Relaxed structures: Im-3m Li(110) on P63/mmc Ta2AlC(0001)

14 cells of Li(110) on 15 of Ta2AlC(0001), with [1-15] along [1-210]; the film is strained by +2.2% and +0.1% in the plane and −0.9% along its normal. The learned potential PET-MAD placed the film on the substrate, for up to three pairs of terminations. DFT then relaxed up to 6 Å on each side of the interface, with the rest of the substrate held and the rest of the film rigid, and the same atoms of each slab alone.

The interface (Al30C30Li70Ta60), relaxed in r2SCAN+rVV10:
190
Lattice="-4.6018 -7.9705 0 10.7375 -7.9705 0 0 0 38.4" pbc="T T F"
Al 6.136 -14.175 7.309
Al 1.534 -11.518 7.309
Al 4.602 -11.518 7.309
Al 7.67 -11.518 7.309
Al -3.067 -8.861 7.309
Al 0 -8.861 7.309
Al 3.068 -8.861 7.309
Al 6.136 -8.861 7.309
Al 9.204 -8.861 7.309
Al -1.534 -6.205 7.309
Al 1.534 -6.205 7.309
Al 4.602 -6.205 7.309
Al 7.67 -6.205 7.309
Al 0 -3.548 7.309
Al 3.068 -3.548 7.309
Ta 3.066 -12.398 9.535
Ta 6.134 -12.398 9.535
Ta -1.535 -9.741 9.535
Ta 1.532 -9.741 9.535
Ta 4.6 -9.741 9.535
Ta 7.668 -9.741 9.535
Ta -3.069 -7.084 9.535
Ta -0.001 -7.084 9.535
Ta 3.066 -7.084 9.535
Ta 6.134 -7.084 9.535
Ta 9.202 -7.084 9.535
Ta -1.535 -4.427 9.535
Ta 1.532 -4.427 9.535
Ta 4.6 -4.427 9.535
Ta -0.001 -1.77 9.535
C 4.603 -13.284 10.787
C 0.001 -10.627 10.787
C 3.069 -10.627 10.787
C 6.136 -10.627 10.787
C -1.533 -7.971 10.787
C 1.535 -7.971 10.787
C 4.602 -7.971 10.787
C 7.67 -7.971 10.787
C -3.067 -5.314 10.787
C 0.001 -5.314 10.787
C 3.069 -5.314 10.787
C 6.136 -5.314 10.787
C -1.533 -2.657 10.787
C 1.535 -2.657 10.787
C 0.001 0 10.787
Ta 6.136 -14.17 12.055
Ta 1.534 -11.513 12.055
Ta 4.602 -11.513 12.055
Ta 7.67 -11.513 12.055
Ta -3.068 -8.856 12.055
Ta 0 -8.856 12.055
Ta 3.068 -8.856 12.055
Ta 6.136 -8.856 12.055
Ta 9.203 -8.856 12.055
Ta -1.534 -6.199 12.055
Ta 1.534 -6.199 12.055
Ta 4.602 -6.199 12.055
Ta 7.67 -6.199 12.055
Ta 0 -3.542 12.055
Ta 3.068 -3.542 12.055
Al 3.068 -12.399 14.274
Al 6.136 -12.399 14.274
Al -1.534 -9.742 14.274
Al 1.534 -9.742 14.274
Al 4.602 -9.742 14.274
Al 7.67 -9.742 14.274
Al -3.068 -7.085 14.274
Al 0 -7.085 14.274
Al 3.068 -7.085 14.274
Al 6.136 -7.085 14.274
Al 9.204 -7.085 14.274
Al -1.534 -4.428 14.274
Al 1.534 -4.428 14.274
Al 4.602 -4.428 14.274
Al 0 -1.771 14.274
Ta 6.145 -14.173 16.51
Ta 1.535 -11.524 16.498
Ta 4.61 -11.52 16.504
Ta 7.679 -11.514 16.506
Ta -3.058 -8.854 16.513
Ta 0.004 -8.859 16.502
Ta 3.074 -8.866 16.493
Ta 6.139 -8.865 16.508
Ta 9.213 -8.853 16.512
Ta -1.523 -6.197 16.506
Ta 1.542 -6.196 16.503
Ta 4.605 -6.207 16.501
Ta 7.676 -6.21 16.505
Ta 0.013 -3.536 16.51
Ta 3.076 -3.543 16.513
C 6.132 -15.925 17.788
C 4.602 -13.283 17.772
C 0.002 -10.641 17.779
C 3.063 -10.636 17.755
C 6.127 -10.628 17.779
C -1.528 -7.967 17.776
C 1.532 -7.971 17.759
C 4.596 -7.986 17.765
C 7.667 -7.976 17.779
C -3.059 -5.31 17.774
C 0.013 -5.303 17.773
C 3.076 -5.309 17.779
C 6.134 -5.332 17.761
C -1.525 -2.651 17.776
C 1.539 -2.643 17.784
Ta 3.051 -12.405 18.98
Ta 6.146 -12.401 18.995
Ta 4.57 -9.759 19.016
Ta 7.67 -9.756 18.989
Ta -1.528 -9.734 19.01
Ta 1.524 -9.739 18.968
Ta -3.057 -7.077 19.005
Ta -0.002 -7.07 18.989
Ta 3.048 -7.086 18.969
Ta 6.114 -7.117 18.995
Ta 9.182 -7.066 19.013
Ta 4.621 -4.453 19.007
Ta -1.521 -4.422 18.998
Ta 1.537 -4.402 19.004
Ta -0.005 -1.747 19.009
Li 6.227 -14.434 21.465
Li 4.675 -12.122 21.47
Li 7.71 -11.689 21.478
Li 2.434 -10.601 21.548
Li 6.14 -9.309 21.489
Li -2.925 -8.947 21.478
Li 9.059 -8.8 21.47
Li 0.189 -8.687 21.48
Li -1.453 -6.191 21.479
Li 1.601 -5.99 21.455
Li 6.678 -5.843 21.535
Li 3.472 -3.545 21.5
Li 0.042 -3.424 21.473
Li 3.995 -7.658 21.563
Li 8.79 -6.578 23.922
Li 3.999 -5.545 23.976
Li 7.051 -13.442 24.086
Li 5.147 -11.098 24.073
Li 0.177 -10.106 24.119
Li 8.009 -10.119 24.095
Li 3.078 -8.956 24.095
Li -1.753 -7.805 24.065
Li 6.016 -7.818 24.129
Li 1.079 -6.737 24.147
Li -0.866 -4.474 24.088
Li 1.902 -3.26 24.064
Li 0.02 -0.916 24.069
Li 2.27 -12.26 24.157
Li 4.643 -12.922 26.526
Li 7.492 -11.783 26.526
Li 2.671 -10.645 26.526
Li -2.15 -9.506 26.526
Li 5.52 -9.506 26.526
Li 0.699 -8.367 26.526
Li 8.368 -8.367 26.526
Li -4.122 -7.229 26.526
Li 3.548 -7.229 26.526
Li -1.273 -6.09 26.526
Li 6.396 -6.09 26.526
Li 1.575 -4.952 26.526
Li 4.424 -3.813 26.526
Li -0.397 -2.674 26.526
Li 7.051 -13.487 28.925
Li 2.231 -12.348 28.925
Li 5.079 -11.209 28.925
Li 0.258 -10.071 28.925
Li 7.928 -10.071 28.925
Li 3.107 -8.932 28.925
Li -1.714 -7.793 28.925
Li 5.956 -7.793 28.925
Li 1.135 -6.655 28.925
Li 8.805 -6.655 28.925
Li 3.984 -5.516 28.925
Li -0.837 -4.377 28.925
Li 2.011 -3.239 28.925
Li 0.039 -0.962 28.925
Li 4.627 -12.909 31.271
Li 7.476 -11.77 31.271
Li 2.655 -10.632 31.271
Li -2.166 -9.493 31.271
Li 5.503 -9.493 31.271
Li 0.683 -8.354 31.271
Li 8.352 -8.354 31.271
Li -4.138 -7.216 31.271
Li 3.531 -7.216 31.271
Li -1.29 -6.077 31.271
Li 6.38 -6.077 31.271
Li 1.559 -4.939 31.271
Li 4.408 -3.8 31.271
Li -0.413 -2.661 31.271

The strained slab of Im-3m Li(110) alone (Li70), relaxed in r2SCAN+rVV10:
70
Lattice="-4.6018 -7.9705 0 10.7375 -7.9705 0 0 0 23.04" pbc="T T F"
Li 4.657 -12.926 6.778
Li 7.506 -11.787 6.778
Li 2.685 -10.649 6.778
Li -2.136 -9.51 6.778
Li 5.534 -9.51 6.778
Li 0.713 -8.371 6.778
Li 8.383 -8.371 6.778
Li -4.108 -7.233 6.778
Li 3.562 -7.233 6.778
Li -1.259 -6.094 6.778
Li 6.41 -6.094 6.778
Li 1.589 -4.956 6.778
Li 4.438 -3.817 6.778
Li -0.383 -2.678 6.778
Li 7.081 -13.504 9.122
Li 2.26 -12.365 9.122
Li 5.109 -11.226 9.122
Li 0.288 -10.088 9.122
Li 7.958 -10.088 9.122
Li 3.137 -8.949 9.122
Li -1.684 -7.811 9.122
Li 5.986 -7.811 9.122
Li 1.165 -6.672 9.122
Li 8.834 -6.672 9.122
Li 4.013 -5.533 9.122
Li -0.808 -4.395 9.122
Li 2.041 -3.256 9.122
Li 0.069 -0.979 9.122
Li 4.675 -12.94 11.517
Li 7.524 -11.802 11.517
Li 2.703 -10.663 11.517
Li -2.118 -9.524 11.517
Li 5.551 -9.524 11.517
Li 0.731 -8.386 11.517
Li 8.4 -8.386 11.517
Li -4.09 -7.247 11.517
Li 3.579 -7.247 11.517
Li -1.242 -6.108 11.517
Li 6.428 -6.108 11.517
Li 1.607 -4.97 11.517
Li 4.456 -3.831 11.517
Li -0.365 -2.693 11.517
Li 7.083 -13.505 13.916
Li 2.262 -12.366 13.916
Li 5.111 -11.228 13.916
Li 0.29 -10.089 13.916
Li 7.96 -10.089 13.916
Li 3.139 -8.95 13.916
Li -1.682 -7.812 13.916
Li 5.987 -7.812 13.916
Li 1.167 -6.673 13.916
Li 8.836 -6.673 13.916
Li 4.015 -5.534 13.916
Li -0.806 -4.396 13.916
Li 2.043 -3.257 13.916
Li 0.071 -0.98 13.916
Li 4.659 -12.927 16.262
Li 7.507 -11.789 16.262
Li 2.686 -10.65 16.262
Li -2.135 -9.511 16.262
Li 5.535 -9.511 16.262
Li 0.714 -8.373 16.262
Li 8.384 -8.373 16.262
Li -4.107 -7.234 16.262
Li 3.563 -7.234 16.262
Li -1.258 -6.095 16.262
Li 6.412 -6.095 16.262
Li 1.591 -4.957 16.262
Li 4.439 -3.818 16.262
Li -0.382 -2.679 16.262
